Relaxed structures: BaSrAu4

In BaSrAu4, every Au atom was replaced by Cu, Zn or Ga. Each began in the structure of BaSrAu4, and the atoms and the lattice relaxed within its symmetry.

BaSrAu4 (P6/mmm), relaxed in PBEsol (our DFT code):
{"group": "P6/mmm", "cell": {"a": 4.747, "c": 7.936}, "sites": [["Au", "4h", "1/3", "2/3", 0.27], ["Ba", "1a", 0, 0, 0], ["Sr", "1b", 0, 0, 0.5]]}

BaSrAu4 (P6/mmm), relaxed in WC (SIESTA):
{"group": "P6/mmm", "cell": {"a": 4.761, "c": 7.836}, "sites": [["Au", "4h", "1/3", "2/3", 0.2717], ["Ba", "1a", 0, 0, 0], ["Sr", "1b", 0, 0, 0.5]]}

BaSrCu4 (P6/mmm), relaxed in PBEsol (our DFT code):
{"group": "P6/mmm", "cell": {"a": 4.243, "c": 8.596}, "sites": [["Ba", "1a", 0, 0, 0], ["Cu", "4h", "1/3", "2/3", 0.2619], ["Sr", "1b", 0, 0, 0.5]]}

BaSrCu4 (P6/mmm), relaxed in WC (SIESTA):
{"group": "P6/mmm", "cell": {"a": 4.232, "c": 8.607}, "sites": [["Ba", "1a", 0, 0, 0], ["Cu", "4h", "1/3", "2/3", 0.2619], ["Sr", "1b", 0, 0, 0.5]]}

BaSrZn4 (P6/mmm), relaxed in PBEsol (our DFT code):
{"group": "P6/mmm", "cell": {"a": 4.535, "c": 8.552}, "sites": [["Ba", "1a", 0, 0, 0], ["Sr", "1b", 0, 0, 0.5], ["Zn", "4h", "1/3", "2/3", 0.2672]]}

BaSrZn4 (P6/mmm), relaxed in WC (SIESTA):
{"group": "P6/mmm", "cell": {"a": 4.447, "c": 8.408}, "sites": [["Ba", "1a", 0, 0, 0], ["Sr", "1b", 0, 0, 0.5], ["Zn", "4h", "1/3", "2/3", 0.2656]]}

BaSrGa4 (P6/mmm), relaxed in r2SCAN (our DFT code):
{"group": "P6/mmm", "cell": {"a": 4.348, "c": 9.977}, "sites": [["Ba", "1a", 0, 0, 0], ["Ga", "4h", "1/3", "2/3", 0.2602], ["Sr", "1b", 0, 0, 0.5]]}

BaSrGa4 (P6/mmm), relaxed in PBEsol (our DFT code):
{"group": "P6/mmm", "cell": {"a": 4.324, "c": 9.773}, "sites": [["Ba", "1a", 0, 0, 0], ["Ga", "4h", "1/3", "2/3", 0.2598], ["Sr", "1b", 0, 0, 0.5]]}

BaSrGa4 (P6/mmm), relaxed in WC (SIESTA):
{"group": "P6/mmm", "cell": {"a": 4.353, "c": 9.69}, "sites": [["Ba", "1a", 0, 0, 0], ["Ga", "4h", "1/3", "2/3", 0.2598], ["Sr", "1b", 0, 0, 0.5]]}

BaSrZn4 (P6/mmm), held on the lattice of BaSrAu4, relaxed in r2SCAN (our DFT code):
{"group": "P6/mmm", "cell": {"a": 4.796, "c": 8.086}, "sites": [["Ba", "1a", 0, 0, 0], ["Sr", "1b", 0, 0, 0.5], ["Zn", "4h", "1/3", "2/3", 0.2758]]}

BaSrZn4 (P6/mmm), held on the lattice of BaSrAu4, relaxed in PBEsol (our DFT code):
{"group": "P6/mmm", "cell": {"a": 4.747, "c": 7.937}, "sites": [["Ba", "1a", 0, 0, 0], ["Sr", "1b", 0, 0, 0.5], ["Zn", "4h", "1/3", "2/3", 0.2738]]}

BaSrZn4 (P6/mmm), held on the lattice of BaSrAu4, relaxed in WC (SIESTA):
{"group": "P6/mmm", "cell": {"a": 4.762, "c": 7.836}, "sites": [["Ba", "1a", 0, 0, 0], ["Sr", "1b", 0, 0, 0.5], ["Zn", "4h", "1/3", "2/3", 0.2676]]}
